Relaxed structures from a DFT study of these cases:
- an O vacancy with added N near the interface of amorphous HfO2 on amorphous InGaZn4O7
- an O vacancy near the interface of amorphous HfO2 on amorphous InGaZn4O7

They can include metastable forms and reference structures, such as a clean host or a free molecule. Learned potentials proposed many of the starting structures, and made any amorphous part.

A periodic cell (Ga11Hf40In11NO156Zn44, charge +2, net moment 1 μB), relaxed in r2SCAN:
263
Lattice="11 0 0 0 11 0 0 0 26.5684" pbc="T T T"
O 4.394 8.616 0.119
O 10.936 7.116 0.562
O 2.946 6.483 0.668
In 1.418 2.538 0.854
O 6.746 8.976 0.942
O 9.702 9.489 0.89
Zn 0.107 10.807 1.046
Zn 7.337 7.131 1.137
O 1.885 10.008 1.241
O 6.163 5.579 1.328
Zn 5.93 1.793 1.444
Zn 2.86 8.389 1.441
O 5.165 0.007 1.497
O 1.271 4.497 1.49
In 7.983 10.498 1.62
O 10.822 1.575 2.023
Zn 4.411 6.033 1.988
Zn 3.306 0.083 2.093
Zn 10.154 7.924 2.194
O 7.774 1.446 2.315
O 2.594 1.863 2.465
O 5.351 3.27 2.508
Zn 5.51 9.158 2.533
O 8.87 4.137 2.672
Zn 6.896 4.377 2.705
Ga 9.271 2.375 2.782
O 8.408 7.274 2.797
O 4.198 7.824 2.869
Zn 1.455 5.2 3.233
O 3.443 5.428 3.614
O 7.024 9.968 3.59
Zn 0.961 1.86 3.717
In 3.71 3.224 3.72
O 0.096 6.532 3.652
O 10.247 9.2 3.908
O 3.966 10.597 3.958
In 9.027 5.723 4.125
Zn 5.762 0.26 4.372
O 1.702 3.541 4.437
O 9.941 1.898 4.514
Zn 8.198 8.716 4.478
O 7.065 4.9 4.611
Ga 3.587 7.058 4.614
O 2.169 8.384 4.55
Zn 10.132 10.962 4.722
Ga 0.387 7.98 4.77
O 5.021 2.091 5.003
O 1.262 0.322 5.08
Ga 2.731 10.057 5.147
Zn 6.362 3.383 5.484
O 8.262 7.211 5.676
O 5.037 7.41 5.696
Zn 1.037 4.708 5.912
O 10.039 4.981 5.863
Zn 9.555 3.087 6.107
Zn 6.513 6.172 6.086
O 8.874 10.408 6.094
O 2.374 6.128 6.23
O 5.989 10.876 6.37
Ga 1.179 1.374 6.632
O 0.085 7.962 6.577
O 7.759 2.444 6.726
Zn 5.357 9.009 6.728
Zn 4.667 1.344 6.753
Ga 7.674 0.526 6.924
O 0.45 3.015 6.921
O 5.355 4.534 6.868
O 3.283 9.521 6.866
In 9.462 6.592 7.327
O 2.85 1.161 7.391
Zn 3.706 5.325 7.431
Zn 10.18 9.591 7.355
Zn 1.986 7.702 7.529
O 0.106 0.311 7.699
O 7.632 5.549 7.979
O 6.348 8.37 8.334
In 6.59 3.683 8.41
O 5.231 2.053 8.491
Ga 2.663 10.49 8.455
O 7.699 0.297 8.739
Zn 0.636 3.909 8.708
O 10.704 5.609 8.734
O 9.395 8.416 8.745
O 2.605 4.172 8.839
O 3.499 6.934 8.799
O 1.478 9.107 8.853
Zn 3.316 2.387 9.189
Ga 0.237 0.952 9.43
Zn 4.632 8.394 9.419
Zn 5.752 0.573 9.599
In 6.735 6.495 9.601
O 4.199 10.286 9.586
O 2.041 0.809 9.825
O 10.664 2.623 9.801
In 7.703 9.377 9.789
O 5.349 4.926 10.026
In 10.933 8.961 10.284
Zn 8.277 1.38 10.417
O 7.374 3.144 10.401
In 3.29 5.546 10.376
O 10.113 10.904 10.386
Ga 10.282 5.942 10.465
O 6.042 8.047 10.845
O 8.429 6.147 10.878
O 4.068 2.125 11.034
O 6.902 0.021 11.086
O 0.521 7.149 11.102
Zn 5.58 3.372 11.338
In 3.333 0.03 11.511
O 8.93 8.896 11.493
Zn 8.415 4.291 11.629
O 10.418 4.574 11.719
Zn 10.759 2.646 11.756
O 2.299 4.635 12.01
O 1.611 9.832 11.956
O 3.723 6.929 12.067
Zn 2.052 7.975 12.165
Zn 9.425 10.645 12.241
O 9.082 1.614 12.297
Zn 2.73 2.72 12.371
Zn 8.314 7.407 12.535
Ga 5.177 8.002 12.554
O 4.712 9.805 12.622
Zn 6.418 10.812 12.935
O 1.016 1.873 12.967
Zn 0.557 5.457 13.059
O 5.166 4.027 13.153
Zn 3.554 5.233 13.431
O 6.55 7.056 13.401
O 3.671 1.022 13.479
O 8.192 4.127 13.562
Zn 1.049 10.892 13.669
O 6.546 1.639 13.802
O 1.419 7.1 13.793
Ga 8.282 2.296 13.866
Zn 6.502 5.122 13.95
O 9.554 6.673 13.876
O 10.224 9.977 13.872
Zn 10.747 8.124 14.328
O 7.164 9.603 14.285
O 2.939 3.294 14.377
O 10.942 4.291 14.646
Zn 4.115 10.316 14.594
Hf 4.811 2.28 14.67
O 4.528 8.214 14.709
O 2.22 9.722 14.867
Hf 1.127 2.702 14.982
O 9.341 1.553 15.185
Hf 9.279 5.271 15.34
N 3.227 5.636 15.328
Hf 2.601 7.793 15.383
Hf 8.758 10.339 15.364
Hf 6.525 7.865 15.508
O 1.019 0.833 15.556
O 7.255 5.912 15.614
O 4.776 0.702 16.002
O 5.062 3.78 16.076
O 0.661 7.954 16.145
O 8.482 8.358 16.102
O 8.186 3.772 16.23
O 7.543 0.469 16.536
O 10.256 10.012 16.622
O 1.819 3.282 16.818
Hf 1.308 10.283 16.874
O 5.311 6.542 16.983
O 5.876 9.088 17.01
O 9.815 6.032 17.126
Hf 8.736 2.073 17.214
O 2.899 8.773 17.185
Hf 3.376 4.566 17.263
Hf 6.599 4.716 17.375
Hf 10.102 8.035 17.458
Hf 5.846 0.066 17.659
O 1.931 0.695 18.089
O 10.246 3.517 18.065
Hf 4.463 7.919 18.186
O 10.146 1.032 18.308
O 7.232 2.848 18.316
O 2.946 6.218 18.327
Hf 0.885 2.292 18.539
O 4.908 4.249 18.56
O 0.332 9.387 18.642
O 7.676 5.812 18.745
O 8.759 8.641 18.923
O 7.486 0.263 19.002
O 4.721 9.874 18.959
O 5.082 1.48 19.219
O 2.338 3.786 19.214
Hf 9.565 5.099 19.194
O 0.278 6.833 19.336
Hf 9.351 10.586 19.578
O 5.625 7.402 19.823
Hf 4.185 3.198 20.145
Hf 1.825 5.659 20.118
Hf 7.203 1.966 20.285
Hf 7.659 7.652 20.29
O 8.641 3.615 20.375
Hf 1.06 8.751 20.368
O 0.633 1.983 20.541
O 2.742 7.552 20.633
O 2.39 10.285 20.587
Hf 4.352 10.943 20.564
O 10.95 4.653 20.733
O 8.965 1.105 20.855
O 8.959 6.363 20.979
O 5.91 3.38 21.131
O 10.874 10.328 21.063
O 3.334 1.637 21.225
O 3.581 4.995 21.199
O 8.346 9.496 21.287
O 6.166 0.502 21.428
Hf 9.998 2.722 21.582
Hf 4.691 7.351 21.664
Hf 1.572 0.682 21.865
O 4.714 9.415 21.893
O 10.965 7.967 22.061
O 6.71 7.956 22.152
O 1.401 5.92 22.325
Hf 10.229 5.89 22.5
O 5.769 5.857 22.637
O 7.896 2.537 22.723
Hf 6.619 10.007 22.685
Hf 9.912 9.821 22.865
O 10.838 1.158 22.966
O 1.788 3.251 23.004
Hf 6.538 4.039 22.974
O 1.594 9.727 23.058
O 10.337 3.934 23.201
Hf 2.985 4.701 23.163
O 3.572 7.24 23.364
O 8.274 5.407 23.54
Hf 1.549 7.706 23.465
O 4.636 3.47 23.632
O 8.3 10.843 23.57
O 2.355 0.969 23.819
O 8.867 8.197 23.754
Hf 7.107 7.069 24.1
O 5.745 0.609 24.233
Hf 0.574 2.462 24.492
O 10.972 6.707 24.487
O 6.088 8.888 24.495
Hf 7.757 1.443 24.659
Hf 4.037 1.848 24.791
O 10.754 9.672 24.781
Zn 9.149 4.097 24.881
O 2.47 5.651 24.886
O 7.135 3.509 25.027
O 9.529 2.146 25.123
Hf 1.833 10.41 25.098
O 5.597 6.099 25.245
O 2.142 8.38 25.29
Hf 3.904 7.146 25.488
O 2.464 2.873 25.639
O 0.027 4.083 25.745
Hf 9.843 8.084 25.662
O 3.692 0.033 25.759
O 8.156 7.03 25.925
O 0.778 0.91 26.041
Hf 5.577 10.168 26.067
O 7.316 0.352 26.323
O 5.221 2.626 26.346
Zn 5.926 4.456 26.299
Hf 1.094 5.655 26.421

A periodic cell (Ga11Hf40In11NO156Zn44, charge +3), relaxed in r2SCAN:
263
Lattice="11 0 0 0 11 0 0 0 26.5684" pbc="T T T"
O 4.394 8.617 0.141
O 10.941 7.111 0.549
O 2.964 6.469 0.648
In 1.446 2.522 0.862
O 6.756 8.96 0.943
O 9.704 9.485 0.881
Zn 7.335 7.107 1.133
Zn 0.126 10.793 1.059
O 6.174 5.546 1.308
O 1.885 9.988 1.325
Zn 5.913 1.8 1.444
O 1.279 4.484 1.489
Zn 2.864 8.369 1.452
O 5.181 10.986 1.513
In 7.986 10.503 1.613
O 10.841 1.569 2.03
Zn 4.421 6.01 1.974
Zn 3.319 0.068 2.118
Zn 10.161 7.919 2.187
O 7.786 1.448 2.305
O 2.619 1.857 2.474
Zn 5.521 9.147 2.543
O 5.385 3.261 2.56
O 8.889 4.134 2.679
Zn 6.921 4.374 2.701
Ga 9.285 2.368 2.781
O 8.413 7.263 2.79
O 4.223 7.801 2.869
Zn 1.462 5.188 3.232
O 3.448 5.421 3.611
O 0.104 6.525 3.65
O 7.038 9.965 3.589
Zn 0.975 1.854 3.717
In 3.721 3.222 3.736
O 10.254 9.189 3.905
O 3.992 10.575 3.971
In 9.046 5.719 4.127
Zn 5.78 0.259 4.377
O 1.71 3.534 4.445
O 9.951 1.893 4.517
Zn 8.21 8.708 4.469
O 7.082 4.899 4.614
Ga 3.607 7.051 4.607
O 2.185 8.37 4.55
Zn 10.146 10.957 4.707
Ga 0.401 7.974 4.766
O 5.028 2.082 5.02
O 1.278 0.316 5.079
Ga 2.741 10.045 5.147
Zn 6.368 3.381 5.476
O 8.271 7.208 5.678
O 5.046 7.404 5.704
Zn 1.05 4.704 5.917
O 10.053 4.981 5.874
Zn 9.567 3.085 6.102
Zn 6.526 6.169 6.082
O 8.892 10.412 6.09
O 2.384 6.12 6.247
O 6.002 10.872 6.381
Ga 1.196 1.372 6.626
O 0.099 7.961 6.577
O 7.767 2.449 6.727
Zn 5.366 9.008 6.724
Zn 4.68 1.338 6.767
Ga 7.69 0.531 6.912
O 0.459 3.007 6.931
O 5.371 4.541 6.876
O 3.282 9.512 6.871
In 9.477 6.589 7.329
Zn 10.187 9.588 7.342
O 2.862 1.164 7.4
Zn 3.718 5.325 7.442
Zn 2.001 7.7 7.529
O 0.151 0.286 7.704
O 7.647 5.552 7.994
O 6.357 8.375 8.342
In 6.61 3.683 8.408
Ga 2.663 10.491 8.449
O 5.241 2.062 8.506
O 7.728 0.304 8.727
Zn 0.645 3.915 8.707
O 9.414 8.419 8.747
O 10.728 5.625 8.751
O 3.519 6.933 8.823
O 2.613 4.176 8.864
O 1.513 9.087 8.886
Zn 3.331 2.392 9.195
Ga 0.246 0.958 9.421
Zn 4.634 8.414 9.42
Zn 5.776 0.563 9.578
In 6.724 6.504 9.598
O 4.208 10.305 9.572
O 2.046 0.82 9.833
O 10.649 2.623 9.792
In 7.719 9.381 9.773
O 5.355 4.93 10.056
In 10.944 8.961 10.282
Zn 8.3 1.397 10.39
O 7.375 3.15 10.413
In 3.306 5.548 10.396
O 10.137 10.909 10.394
Ga 10.282 5.947 10.473
O 8.428 6.155 10.876
O 6.033 8.052 10.856
O 6.938 0.035 11.064
O 4.064 2.144 11.066
O 0.488 7.161 11.173
Zn 5.582 3.384 11.354
In 3.321 0.053 11.492
O 8.928 8.907 11.49
Zn 8.4 4.307 11.631
Zn 10.748 2.647 11.74
O 10.404 4.574 11.729
O 2.296 4.662 12.036
O 1.633 9.826 11.984
O 3.731 6.921 12.133
Zn 2.051 7.962 12.181
Zn 9.429 10.653 12.23
O 9.076 1.624 12.299
Zn 2.725 2.756 12.383
Zn 8.315 7.405 12.501
Ga 5.164 8.049 12.558
O 4.731 9.875 12.563
Zn 6.424 10.849 12.892
O 1.009 1.914 12.975
Zn 0.556 5.438 13.054
O 5.167 4.034 13.199
O 6.551 7.069 13.399
O 3.6 1.062 13.525
Zn 3.55 5.254 13.498
O 8.167 4.156 13.575
Zn 1.051 10.935 13.663
O 6.523 1.648 13.795
Ga 8.255 2.314 13.846
O 1.501 7.017 13.838
O 10.258 9.958 13.847
O 9.522 6.678 13.891
Zn 6.486 5.154 13.984
Zn 10.757 8.094 14.316
O 7.177 9.629 14.259
O 2.936 3.453 14.422
O 4.544 8.361 14.634
Zn 4.126 10.368 14.566
Hf 4.788 2.278 14.661
O 10.898 4.313 14.687
O 2.204 9.805 14.895
Hf 1.139 2.759 14.967
O 9.291 1.5 15.148
Hf 8.801 10.336 15.333
Hf 9.23 5.291 15.357
Hf 2.597 7.892 15.361
Hf 6.576 7.962 15.409
O 0.971 0.899 15.573
N 3.676 5.946 15.694
O 7.112 5.929 15.738
O 4.833 0.672 16.012
O 5.043 3.68 16.14
O 0.662 7.939 16.116
O 8.503 8.353 16.06
O 8.188 3.711 16.182
O 4.721 6.439 16.385
O 7.577 0.361 16.595
O 10.268 10.003 16.608
O 1.775 3.289 16.832
Hf 1.288 10.349 16.887
O 9.79 6.033 17.142
O 5.817 8.844 17.088
Hf 8.796 2.01 17.164
O 2.841 8.805 17.211
Hf 3.37 4.46 17.289
Hf 6.636 4.451 17.412
Hf 10.134 8.03 17.468
Hf 5.856 0.015 17.7
O 10.216 3.485 18.021
O 1.944 0.736 18.096
O 10.149 0.996 18.305
O 7.245 2.69 18.274
O 2.993 6.168 18.318
Hf 4.32 7.967 18.298
Hf 0.862 2.302 18.563
O 4.922 4.224 18.586
O 7.61 5.646 18.676
O 0.314 9.418 18.654
O 8.751 8.611 18.89
O 4.625 9.865 18.952
O 7.429 0.148 19.074
O 5.082 1.442 19.213
O 2.337 3.773 19.22
Hf 9.512 5.061 19.182
O 0.342 6.888 19.316
Hf 9.354 10.546 19.587
O 5.647 7.394 19.782
Hf 1.832 5.662 20.103
Hf 4.184 3.196 20.195
Hf 7.196 1.903 20.333
O 8.639 3.571 20.325
Hf 7.657 7.717 20.326
Hf 1.067 8.752 20.371
O 0.618 1.987 20.549
O 2.837 7.595 20.468
O 2.379 10.305 20.577
Hf 4.33 10.953 20.588
O 10.936 4.666 20.697
O 8.972 1.074 20.842
O 8.953 6.371 20.894
O 5.923 3.37 21.12
O 10.872 10.323 21.065
O 3.334 1.639 21.242
O 3.584 4.996 21.188
O 8.362 9.477 21.276
O 6.134 0.508 21.47
Hf 9.974 2.712 21.595
Hf 4.697 7.347 21.661
Hf 1.557 0.682 21.881
O 4.701 9.416 21.882
O 10.947 7.975 22.058
O 6.691 7.976 22.167
O 1.42 5.967 22.264
Hf 10.213 5.899 22.458
O 5.753 5.854 22.622
O 7.894 2.529 22.657
Hf 6.563 10.032 22.767
Hf 9.89 9.849 22.874
O 10.821 1.153 22.956
O 1.76 3.284 22.987
Hf 6.558 4.051 22.977
O 1.613 9.723 23.038
O 10.315 3.953 23.183
Hf 2.982 4.708 23.164
O 3.555 7.259 23.33
O 8.281 5.477 23.439
Hf 1.52 7.706 23.49
O 8.278 10.881 23.546
O 4.632 3.474 23.623
O 2.328 0.995 23.82
O 8.817 8.262 23.787
Hf 7.099 7.063 24.111
O 5.737 0.566 24.233
Hf 0.565 2.469 24.496
O 10.934 6.713 24.461
O 6.026 8.863 24.516
Hf 7.761 1.481 24.677
O 10.77 9.662 24.762
Hf 4.051 1.889 24.859
Zn 9.155 4.128 24.888
O 2.433 5.701 24.851
O 7.193 3.563 24.967
O 9.546 2.113 25.1
Hf 1.837 10.427 25.074
O 5.583 6.087 25.237
O 2.154 8.401 25.292
Hf 3.912 7.167 25.475
O 2.424 2.915 25.617
O 0.001 4.1 25.733
Hf 9.832 8.091 25.662
O 3.677 0.039 25.768
O 8.157 7.002 25.922
O 0.794 0.904 26.056
Hf 5.56 10.181 26.079
O 7.317 0.347 26.312
Zn 5.923 4.399 26.271
O 5.166 2.585 26.363
Hf 1.094 5.643 26.425

A periodic cell (Ga11Hf40In11NO156Zn44, charge +3, net moment 2 μB), relaxed in r2SCAN:
263
Lattice="11 0 0 0 11 0 0 0 26.5684" pbc="T T T"
O 4.42 8.574 0.106
O 2.931 6.431 0.646
O 10.935 7.126 0.611
In 1.506 2.59 0.767
O 9.707 9.52 0.935
O 6.758 8.979 0.957
Zn 7.311 7.119 1.146
Zn 0.111 10.845 1.062
O 1.878 9.987 1.201
O 6.155 5.553 1.325
Zn 5.874 1.797 1.432
O 1.243 4.499 1.442
Zn 2.85 8.361 1.386
O 5.167 10.978 1.527
In 7.963 10.529 1.619
O 10.842 1.617 1.987
Zn 4.399 5.993 1.966
Zn 3.299 0.071 2.05
Zn 10.13 7.936 2.217
O 7.767 1.463 2.314
O 2.609 1.872 2.401
Zn 5.5 9.162 2.523
O 5.388 3.244 2.6
Ga 9.277 2.381 2.743
O 8.88 4.146 2.665
Zn 6.912 4.367 2.693
O 8.386 7.264 2.82
O 4.196 7.807 2.833
Zn 1.437 5.172 3.195
O 3.414 5.418 3.601
O 7.008 9.968 3.612
Zn 0.959 1.847 3.652
In 3.7 3.203 3.714
O 0.076 6.481 3.683
O 10.227 9.162 3.937
O 3.937 10.58 3.939
In 9.019 5.702 4.128
Zn 5.727 0.247 4.367
O 1.689 3.506 4.423
Zn 8.157 8.663 4.436
O 9.916 1.88 4.486
Ga 3.588 7.07 4.538
O 2.145 8.351 4.525
O 7.068 4.884 4.626
Zn 10.091 10.951 4.672
Ga 0.371 7.936 4.783
O 1.238 0.306 5.03
O 4.987 2.054 5.032
Ga 2.693 10.034 5.106
Zn 6.33 3.356 5.432
O 8.227 7.202 5.701
O 4.983 7.365 5.71
Zn 0.978 4.662 5.882
O 9.99 4.945 5.888
Zn 9.499 3.045 6.064
Zn 6.494 6.151 6.072
O 8.872 10.445 6.101
O 2.288 6.08 6.236
O 5.948 10.834 6.399
Ga 1.164 1.34 6.581
O 0.062 7.937 6.594
O 7.706 2.425 6.739
Zn 5.326 8.969 6.727
Zn 4.652 1.325 6.775
O 3.215 9.474 6.833
Ga 7.632 0.51 6.915
O 0.384 2.944 6.903
O 5.35 4.5 6.868
Zn 3.694 5.305 7.289
In 9.418 6.552 7.335
Zn 10.12 9.557 7.307
O 2.829 1.133 7.366
Zn 1.957 7.673 7.495
O 0.227 0.179 7.701
O 7.592 5.535 8.055
In 6.58 3.659 8.402
O 6.315 8.322 8.368
Ga 2.587 10.454 8.376
O 5.186 2.044 8.546
O 7.674 0.271 8.733
Zn 0.573 3.856 8.662
O 10.675 5.573 8.739
O 3.52 6.899 8.719
O 9.358 8.394 8.732
O 2.554 4.081 8.786
O 1.543 9.015 8.942
Zn 3.294 2.331 9.186
Ga 0.202 0.92 9.396
Zn 4.592 8.367 9.416
O 4.16 10.26 9.528
Zn 5.742 0.524 9.58
In 6.667 6.477 9.674
O 2.014 0.815 9.799
O 10.592 2.574 9.779
In 7.678 9.346 9.791
O 5.295 4.892 10.129
In 3.215 5.511 10.211
In 10.885 8.906 10.229
Zn 8.279 1.358 10.379
O 7.345 3.11 10.413
O 10.095 10.858 10.358
Ga 10.256 5.893 10.465
O 8.401 6.115 10.91
O 5.987 8.121 10.906
O 0.476 7.116 11.107
O 6.894 10.996 11.072
O 4.084 1.948 11.183
Zn 5.584 3.284 11.384
In 3.23 10.917 11.366
O 8.921 8.856 11.501
Zn 8.416 4.245 11.616
Zn 10.75 2.609 11.744
O 10.438 4.54 11.723
O 2.365 4.624 11.918
O 3.724 7.051 11.996
O 1.558 9.828 11.989
Zn 1.983 7.954 12.131
Zn 9.416 10.611 12.218
O 9.078 1.582 12.268
Zn 2.671 2.744 12.251
Zn 8.321 7.364 12.553
Ga 5.146 8.144 12.636
O 4.594 10.04 12.774
O 1.051 1.824 12.903
Zn 6.431 10.863 12.907
Zn 3.853 5.366 12.968
Zn 0.446 5.52 13.122
O 5.242 4.072 13.222
O 6.542 7.097 13.424
O 8.235 4.109 13.556
O 6.526 1.68 13.736
Zn 0.973 10.916 13.687
Ga 8.3 2.28 13.832
O 1.391 7.178 13.803
O 9.594 6.589 13.886
O 10.182 9.996 13.889
Zn 6.624 5.17 13.988
O 3.205 2.378 14.175
Zn 10.654 8.14 14.316
O 7.081 9.65 14.291
O 0.024 4.208 14.639
O 4.484 8.169 14.633
O 2.771 5.004 14.665
Zn 4.31 10.242 14.84
Hf 5.023 2.438 14.868
O 2.297 9.97 14.921
Hf 1.345 2.696 14.994
O 9.249 1.504 15.17
Hf 9.367 5.175 15.401
Hf 2.502 8.017 15.373
Hf 8.693 10.408 15.366
Hf 6.543 7.85 15.529
O 0.84 0.95 15.6
N 2.827 5.772 15.632
O 7.354 5.931 15.652
O 4.823 0.743 15.979
O 0.596 8.17 16.104
O 8.459 8.387 16.08
O 8.171 3.746 16.229
O 5.12 3.894 16.176
O 7.488 0.528 16.549
O 2.061 3.328 16.749
O 10.129 10.117 16.701
O 5.811 9.161 16.91
Hf 1.215 10.404 16.931
O 5.367 6.573 17.002
O 9.907 6.094 17.097
O 2.888 8.796 17.208
Hf 8.768 2.07 17.275
Hf 3.522 4.647 17.494
Hf 6.724 4.769 17.485
Hf 10.039 8.112 17.459
Hf 5.884 0.136 17.745
O 10.309 3.557 17.878
O 1.981 0.785 18.046
Hf 4.519 7.963 18.192
O 10.232 1.093 18.339
O 7.346 2.944 18.414
Hf 0.942 2.394 18.546
O 3.073 6.309 18.521
O 0.33 9.404 18.647
O 5.069 4.322 18.697
O 7.806 5.896 18.774
O 8.743 8.69 18.935
O 7.587 0.396 19.009
O 4.83 9.871 18.987
O 5.064 1.49 19.187
O 2.538 3.791 19.155
Hf 9.738 5.127 19.199
O 0.33 6.823 19.411
Hf 9.424 10.639 19.62
O 5.663 7.426 19.84
Hf 4.267 3.163 20.245
Hf 1.883 5.627 20.232
O 0.265 4.354 20.344
Hf 7.723 7.632 20.323
Hf 7.359 2.049 20.448
O 8.847 3.662 20.402
Hf 1.083 8.726 20.397
O 0.796 1.828 20.463
O 2.454 10.255 20.593
Hf 4.403 10.94 20.596
O 9.129 1.177 20.899
O 2.702 7.519 20.907
O 9.092 6.367 20.997
O 5.99 3.458 21.145
O 10.935 10.298 21.071
O 3.443 1.612 21.327
O 8.414 9.522 21.303
O 6.243 0.504 21.389
O 3.48 4.812 21.368
Hf 10.298 2.801 21.537
Hf 4.738 7.37 21.719
Hf 1.644 0.643 21.928
O 4.781 9.437 21.905
O 0.032 7.986 22.107
O 6.781 7.966 22.175
O 1.285 5.799 22.37
O 5.775 5.882 22.628
O 7.729 2.477 22.706
Hf 6.677 10.02 22.677
O 1.451 3.008 22.752
Hf 10.031 6.126 22.795
Hf 9.987 9.851 22.886
O 10.829 1.039 22.958
Hf 6.483 4.054 23.081
O 10.206 4.078 23.105
O 1.623 9.698 23.104
Hf 2.708 4.402 23.246
O 3.702 7.416 23.449
Hf 1.671 7.639 23.432
O 4.545 3.435 23.604
O 8.188 5.445 23.613
O 8.327 10.78 23.625
O 9.004 8.028 23.703
O 2.363 0.935 23.879
O 5.738 0.609 24.222
Hf 7.082 7.093 24.156
Hf 0.476 2.34 24.513
O 6.174 8.932 24.507
Hf 7.737 1.453 24.631
O 0.031 6.746 24.598
Hf 4.088 1.816 24.848
O 2.435 5.713 24.782
O 10.739 9.734 24.842
Zn 9.121 4.067 24.91
O 7.136 3.486 25.046
O 9.532 2.072 25.106
Hf 1.858 10.355 25.137
O 2.375 3.041 25.349
O 5.622 6.053 25.255
O 2.124 8.332 25.316
Hf 3.929 7.095 25.496
O 10.991 4.098 25.682
Hf 9.875 8.128 25.723
O 3.704 10.998 25.8
O 8.165 7.12 25.953
O 0.858 0.944 26.085
Hf 5.591 10.157 26.081
O 7.277 0.39 26.332
Zn 5.884 4.354 26.325
O 4.976 2.611 26.431
Hf 1.065 5.682 26.363
